Relaxed crystal structures

NbMoSi4 (P6422), relaxed in r2SCAN:
{"group": "P6_422", "cell": {"a": 4.703, "c": 13.068}, "sites": [["Nb", "3c", 0.5, 0, 0], ["Mo", "3d", 0.5, 0, 0.5], ["Si", "6i", 0.162, 0.324, 0], ["Si", "6j", 0.1598, 0.3196, 0.5]]}

VCrSi4 (P6422), relaxed in r2SCAN:
{"group": "P6_422", "cell": {"a": 4.461, "c": 12.632}, "sites": [["V", "3c", 0.5, 0, 0], ["Cr", "3d", 0.5, 0, 0.5], ["Si", "6i", 0.1647, 0.3294, 0], ["Si", "6j", 0.1634, 0.3268, 0.5]]}

TaWSi4 (Cmmm), relaxed in r2SCAN:
{"group": "Cmmm", "cell": {"a": 4.587, "b": 7.952, "c": 4.584}, "sites": [["Ta", "2a", 0, 0, 0], ["W", "2c", 0.5, 0, 0.5], ["Si", "4i", 0, 0.3337, 0], ["Si", "4j", 0, 0.1661, 0.5]]}

W8Si16H (Pmm2), no spin, relaxed in r2SCAN:
{"group": "Pmm2", "cell": {"a": 6.447, "b": 6.457, "c": 7.817}, "sites": [["W", "2e", 0.2517, 0, -0.0007], ["W", "2f", 0.2504, 0.5, 0], ["W", "2g", 0, 0.2505, 0.4992], ["W", "2h", 0.5, 0.2499, 0.5006], ["Si", "2e", 0.2537, 0, 0.3371], ["Si", "2e", 0.2493, 0, 0.6649], ["Si", "2f", 0.2557, 0.5, 0.3377], ["Si", "2f", 0.2498, 0.5, 0.6653], ["Si", "2g", 0, 0.2703, 0.1702], ["Si", "2g", 0, 0.2519, 0.8326], ["Si", "2h", 0.5, 0.2499, 0.1652], ["Si", "2h", 0.5, 0.2499, 0.8338], ["H", "1a", 0, 0, 0.1142]]}

VWSi4 (P6422), relaxed in r2SCAN:
{"group": "P6_422", "cell": {"a": 4.584, "c": 12.819}, "sites": [["V", "3c", 0.5, 0, 0], ["W", "3d", 0.5, 0, 0.5], ["Si", "6i", 0.1584, 0.3168, 0], ["Si", "6j", 0.1655, 0.331, 0.5]]}

VWSi4 (F222), relaxed in r2SCAN:
{"group": "F222", "cell": {"a": 8.083, "b": 4.542, "c": 8.527}, "sites": [["V", "4a", 0, 0, 0], ["W", "4c", 0.25, 0.25, 0.25], ["Si", "8e", 0.3456, 0, 0], ["Si", "8j", 0.5867, 0.25, 0.25]]}

LiPtAlSi (F-43m), relaxed in r2SCAN:
{"group": "F-43m", "cell": {"a": 5.991}, "sites": [["Al", "4a", 0, 0, 0], ["Si", "4b", 0.5, 0.5, 0.5], ["Pt", "4c", 0.25, 0.25, 0.25], ["Li", "4d", 0.75, 0.75, 0.75]]}

TaWSi4 (P6222), no spin, relaxed in r2SCAN:
{"group": "P6_222", "cell": {"a": 9.388, "c": 6.532}, "sites": [["Ta", "6g", 0.2517, 0, 0], ["W", "6i", 0.2488, 0.4976, 0], ["Si", "6i", 0.0802, 0.1604, 0], ["Si", "6i", 0.5807, 0.1614, 0], ["Si", "12k", 0.0818, 0.6602, 0.001]]}

TaWSi4 (P6222), relaxed in r2SCAN:
{"group": "P6_222", "cell": {"a": 9.388, "c": 6.532}, "sites": [["Ta", "6g", 0.2516, 0, 0], ["W", "6i", 0.2488, 0.4976, 0], ["Si", "6i", 0.0802, 0.1604, 0], ["Si", "6i", 0.5807, 0.1614, 0], ["Si", "12k", 0.0818, 0.6602, 0.001]]}

TaWSi4 (C2/m), relaxed in r2SCAN:
{"group": "C2/m", "cell": {"a": 8.596, "b": 3.231, "c": 6.498, "beta": 112.1}, "sites": [["Ta", "2a", 0, 0, 0], ["W", "2c", 0, 0, 0.5], ["Si", "4i", 0.3337, 0, 0.1713], ["Si", "4i", 0.3336, 0, 0.6629]]}

TaWSi4 (F222), relaxed in r2SCAN:
{"group": "F222", "cell": {"a": 8.008, "b": 4.656, "c": 26.807}, "sites": [["Ta", "4a", 0, 0, 0], ["Ta", "8h", 0.25, 0.25, 0.0812], ["W", "8h", 0.25, 0.25, 0.6659], ["W", "4c", 0.25, 0.25, 0.25], ["Si", "8e", 0.343, 0, 0], ["Si", "16k", 0.5827, 0.2376, 0.0831], ["Si", "16k", 0.0844, 0.2496, 0.1659], ["Si", "8j", 0.5856, 0.25, 0.25]]}
